Relaxed structures: Fm-3m LiCl(100) on Pmc21 AlGaN2(010) [wurtzite (10-10)]

6 cells of LiCl(100) on 5 of AlGaN2(010), with [001] along [001]; the film is strained by +3.0% and +0.1% in the plane and −0.8% along its normal. The learned potential PET-MAD placed the film on the substrate, for up to three pairs of terminations. DFT then relaxed up to 6 Å on each side of the interface, with the rest of the substrate held and the rest of the film rigid, and the same atoms of each slab alone.

The interface (40 Al, 48 Cl, 40 Ga, 48 Li and 80 N atoms), relaxed in r2SCAN+rVV10:
256
Lattice="0 5.0877 0 -15.7073 0 0 0 0 53.76" pbc="T T F"
N -12.566 1.965 6.501
N -9.424 1.965 6.501
N -6.283 1.965 6.501
N -3.141 1.965 6.501
N 0 1.965 6.501
Ga -12.566 0.17 6.715
Ga -9.425 0.17 6.715
Ga -6.283 0.17 6.715
Ga -3.142 0.17 6.715
Ga 0 0.17 6.715
Al -14.135 2.531 7.264
Al -10.994 2.531 7.264
Al -7.853 2.531 7.264
Al -4.711 2.531 7.264
Al -1.57 2.531 7.264
N -14.136 4.422 7.37
N -10.995 4.422 7.37
N -7.853 4.422 7.37
N -4.712 4.422 7.37
N -1.57 4.422 7.37
N -14.137 1.895 9.105
N -10.995 1.895 9.105
N -7.854 1.895 9.105
N -4.713 1.895 9.105
N -1.571 1.895 9.105
Al -14.136 0.012 9.19
Al -10.995 0.012 9.19
Al -7.854 0.012 9.19
Al -4.712 0.012 9.19
Al -1.571 0.012 9.19
Ga -12.566 2.53 10.033
Ga -9.425 2.53 10.033
Ga -6.283 2.53 10.033
Ga -3.142 2.53 10.033
Ga -0.001 2.53 10.033
N -12.566 4.499 10.015
N -9.425 4.499 10.015
N -6.283 4.499 10.015
N -3.142 4.499 10.015
N 0 4.499 10.015
Ga -12.566 0.002 11.873
Ga -9.424 0.002 11.873
Ga -6.283 0.002 11.873
Ga -3.142 0.002 11.873
Ga 0 0.002 11.873
N -12.566 1.963 11.902
N -9.424 1.963 11.902
N -6.283 1.963 11.902
N -3.142 1.963 11.902
N 0 1.963 11.902
Al -14.137 2.544 12.774
Al -10.995 2.544 12.774
Al -7.854 2.544 12.774
Al -4.712 2.544 12.774
Al -1.571 2.544 12.774
N -14.137 4.433 12.811
N -10.995 4.433 12.811
N -7.854 4.433 12.811
N -4.712 4.433 12.811
N -1.571 4.433 12.811
N -14.137 1.889 14.539
N -10.995 1.889 14.539
N -7.854 1.889 14.539
N -4.712 1.889 14.539
N -1.571 1.889 14.539
Al -14.137 0 14.576
Al -10.995 0 14.576
Al -7.854 0 14.576
Al -4.712 0 14.576
Al -1.571 0 14.576
N -12.566 4.507 15.448
N -9.424 4.507 15.448
N -6.283 4.507 15.448
N -3.142 4.507 15.448
N 0 4.507 15.448
Ga -12.566 2.546 15.477
Ga -9.424 2.546 15.477
Ga -6.283 2.546 15.477
Ga -3.142 2.546 15.477
Ga 0 2.546 15.477
Ga -12.566 0.002 17.308
Ga -9.424 0.002 17.308
Ga -6.283 0.002 17.308
Ga -3.142 0.002 17.308
Ga 0 0.002 17.308
N -12.566 1.963 17.337
N -9.424 1.963 17.337
N -6.283 1.963 17.337
N -3.142 1.963 17.337
N 0 1.963 17.337
Al -14.137 2.544 18.209
Al -10.995 2.544 18.209
Al -7.854 2.544 18.209
Al -4.712 2.544 18.209
Al -1.571 2.544 18.209
N -14.137 4.433 18.246
N -10.995 4.433 18.246
N -7.854 4.433 18.246
N -4.712 4.433 18.246
N -1.571 4.433 18.246
Al -14.137 0 20.011
Al -10.995 0 20.011
Al -7.854 0 20.011
Al -4.712 0 20.011
Al -1.571 0 20.011
N -14.137 1.889 19.974
N -10.995 1.889 19.974
N -7.854 1.889 19.974
N -4.712 1.889 19.974
N -1.571 1.889 19.974
Ga -12.566 2.546 20.912
Ga -9.424 2.546 20.912
Ga -6.283 2.546 20.912
Ga -3.142 2.546 20.912
Ga 0 2.546 20.912
N -12.566 4.507 20.883
N -9.424 4.507 20.883
N -6.283 4.507 20.883
N -3.142 4.507 20.883
N 0 4.507 20.883
Ga -15.703 5.085 22.734
Ga -12.546 5.085 22.737
Ga -3.149 5.082 22.748
N -15.702 1.958 22.755
N -12.549 1.956 22.757
N -9.423 1.96 22.777
N -6.281 1.96 22.784
N -3.152 1.957 22.765
Ga -9.42 5.082 22.759
Ga -6.281 5.08 22.763
Al -14.116 2.551 23.578
Al -10.992 2.55 23.64
Al -7.857 2.551 23.646
Al -4.713 2.551 23.644
Al -1.575 2.552 23.577
N -14.126 4.434 23.638
N -10.997 4.438 23.684
N -7.851 4.44 23.69
N -4.703 4.441 23.699
N -1.565 4.435 23.655
N -14.127 1.877 25.357
N -11.02 1.885 25.432
N -7.86 1.888 25.442
N -1.556 1.877 25.36
Al -14.119 5.075 25.429
N -4.683 1.888 25.461
Al -11.016 5.072 25.501
Al -7.855 5.073 25.513
Al -4.686 5.071 25.526
Al -1.544 5.075 25.464
Ga -15.692 2.69 26.021
Ga -12.588 2.638 26.232
Ga -6.285 2.637 26.235
Ga -3.092 2.657 26.187
Ga -9.442 2.626 26.261
N -15.675 4.501 26.27
N -12.594 4.507 26.33
N -9.437 4.505 26.307
N -6.27 4.506 26.312
N -3.09 4.51 26.327
Li -13.699 4.705 28.064
Li -2.329 4.701 28.228
Li -9.814 4.839 28.16
Li -6.094 4.785 28.232
Cl -13.243 2.071 28.517
Cl -9.738 2.117 28.54
Cl -2.186 2.099 28.544
Cl -6.359 2.077 28.562
Li -15.422 2.124 29.649
Cl -15.53 4.66 29.603
Li -4.304 2.13 29.736
Cl -4.285 4.647 29.671
Cl -15.121 2.118 32.048
Li -15.163 4.663 32.004
Cl -12.427 4.662 32.01
Cl -7.312 4.662 32
Cl -9.869 2.115 32.117
Cl -4.62 2.115 32.098
Li -4.566 4.661 32.091
Li -12.376 2.119 32.175
Li -7.37 2.119 32.188
Cl -2.018 4.662 32.229
Li -1.995 2.119 32.307
Li -9.878 4.658 32.257
Li -15.105 2.117 34.639
Cl -12.487 2.117 34.639
Li -9.869 2.117 34.639
Cl -7.251 2.117 34.639
Li -4.633 2.117 34.639
Cl -2.015 2.117 34.639
Cl -15.105 4.661 34.639
Li -12.487 4.661 34.639
Cl -9.869 4.661 34.639
Li -7.251 4.661 34.639
Cl -4.633 4.661 34.639
Li -2.015 4.661 34.639
Cl -15.105 2.117 37.161
Li -12.487 2.117 37.161
Cl -9.869 2.117 37.161
Li -7.251 2.117 37.161
Cl -4.633 2.117 37.161
Li -2.015 2.117 37.161
Li -15.105 4.661 37.161
Cl -12.487 4.661 37.161
Li -9.869 4.661 37.161
Cl -7.251 4.661 37.161
Li -4.633 4.661 37.161
Cl -2.015 4.661 37.161
Li -15.105 2.117 39.682
Cl -12.487 2.117 39.682
Li -9.869 2.117 39.682
Cl -7.251 2.117 39.682
Li -4.633 2.117 39.682
Cl -2.015 2.117 39.682
Cl -15.105 4.661 39.682
Li -12.487 4.661 39.682
Cl -9.869 4.661 39.682
Li -7.251 4.661 39.682
Cl -4.633 4.661 39.682
Li -2.015 4.661 39.682
Cl -15.105 2.117 42.204
Li -12.487 2.117 42.204
Cl -9.869 2.117 42.204
Li -7.251 2.117 42.204
Cl -4.633 2.117 42.204
Li -2.015 2.117 42.204
Li -15.105 4.661 42.204
Cl -12.487 4.661 42.204
Li -9.869 4.661 42.204
Cl -7.251 4.661 42.204
Li -4.633 4.661 42.204
Cl -2.015 4.661 42.204
Cl -12.488 2.116 44.698
Cl -7.252 2.116 44.698
Cl -2.017 2.116 44.698
Cl -15.106 4.66 44.698
Cl -9.87 4.66 44.698
Cl -4.634 4.66 44.698
Li -15.091 2.123 44.762
Li -9.855 2.123 44.762
Li -4.619 2.123 44.762
Li -12.473 4.667 44.762
Li -7.237 4.667 44.762
Li -2.002 4.667 44.762
Li -12.483 2.121 47.111
Li -7.247 2.121 47.111
Li -2.011 2.121 47.111
Li -15.101 4.665 47.111
Li -9.865 4.665 47.111
Li -4.629 4.665 47.111
Cl -15.101 2.117 47.285
Cl -9.866 2.117 47.285
Cl -4.63 2.117 47.285
Cl -12.483 4.66 47.285
Cl -7.248 4.66 47.285
Cl -2.012 4.66 47.285

The strained slab of Fm-3m LiCl(100) alone (48 Cl and 48 Li atoms), relaxed in r2SCAN+rVV10:
96
Lattice="0 5.0877 0 -15.7073 0 0 0 0 32" pbc="T T F"
Cl -12.464 2.122 7.139
Cl -7.241 2.12 7.136
Cl -1.997 2.121 7.139
Cl -15.088 4.665 7.14
Cl -9.851 4.668 7.139
Cl -4.621 4.664 7.145
Li -15.067 2.125 7.323
Li -9.848 2.127 7.321
Li -4.596 2.126 7.324
Li -12.45 4.669 7.322
Li -7.23 4.67 7.317
Li -1.969 4.667 7.317
Li -7.235 2.125 9.643
Li -4.621 4.668 9.646
Cl -15.08 2.124 9.723
Li -12.463 2.121 9.658
Cl -9.85 2.122 9.723
Cl -4.613 2.12 9.724
Li -2.002 2.122 9.651
Li -15.094 4.654 9.655
Cl -12.467 4.666 9.725
Li -9.85 4.661 9.653
Cl -7.233 4.666 9.722
Cl -1.992 4.665 9.722
Li -15.085 2.122 12.219
Cl -12.467 2.122 12.219
Li -9.849 2.122 12.219
Cl -7.231 2.122 12.219
Li -4.614 2.122 12.219
Cl -1.996 2.122 12.219
Cl -15.085 4.666 12.219
Li -12.467 4.666 12.219
Cl -9.849 4.666 12.219
Li -7.231 4.666 12.219
Cl -4.614 4.666 12.219
Li -1.996 4.666 12.219
Cl -15.085 2.122 14.74
Li -12.467 2.122 14.74
Cl -9.849 2.122 14.74
Li -7.231 2.122 14.74
Cl -4.614 2.122 14.74
Li -1.996 2.122 14.74
Li -15.085 4.666 14.74
Cl -12.467 4.666 14.74
Li -9.849 4.666 14.74
Cl -7.231 4.666 14.74
Li -4.614 4.666 14.74
Cl -1.996 4.666 14.74
Li -15.085 2.122 17.262
Cl -12.467 2.122 17.262
Li -9.849 2.122 17.262
Cl -7.231 2.122 17.262
Li -4.614 2.122 17.262
Cl -1.996 2.122 17.262
Cl -15.085 4.666 17.262
Li -12.467 4.666 17.262
Cl -9.849 4.666 17.262
Li -7.231 4.666 17.262
Cl -4.614 4.666 17.262
Li -1.996 4.666 17.262
Cl -15.085 2.122 19.783
Li -12.467 2.122 19.783
Cl -9.849 2.122 19.783
Li -7.231 2.122 19.783
Cl -4.614 2.122 19.783
Li -1.996 2.122 19.783
Li -15.085 4.666 19.783
Cl -12.467 4.666 19.783
Li -9.849 4.666 19.783
Cl -7.231 4.666 19.783
Li -4.614 4.666 19.783
Cl -1.996 4.666 19.783
Li -15.071 2.128 22.342
Cl -12.468 2.121 22.278
Li -9.836 2.128 22.342
Cl -7.233 2.121 22.278
Li -4.6 2.128 22.342
Cl -1.997 2.121 22.278
Cl -15.086 4.665 22.278
Li -12.454 4.672 22.342
Cl -9.851 4.665 22.278
Li -7.218 4.672 22.342
Cl -4.615 4.665 22.278
Li -1.982 4.672 22.342
Li -12.463 2.126 24.69
Li -7.228 2.126 24.69
Li -1.992 2.126 24.69
Li -15.081 4.67 24.69
Li -9.845 4.67 24.69
Li -4.61 4.67 24.69
Cl -15.082 2.122 24.864
Cl -9.846 2.122 24.864
Cl -4.61 2.122 24.864
Cl -12.464 4.665 24.864
Cl -7.228 4.665 24.864
Cl -1.992 4.665 24.864
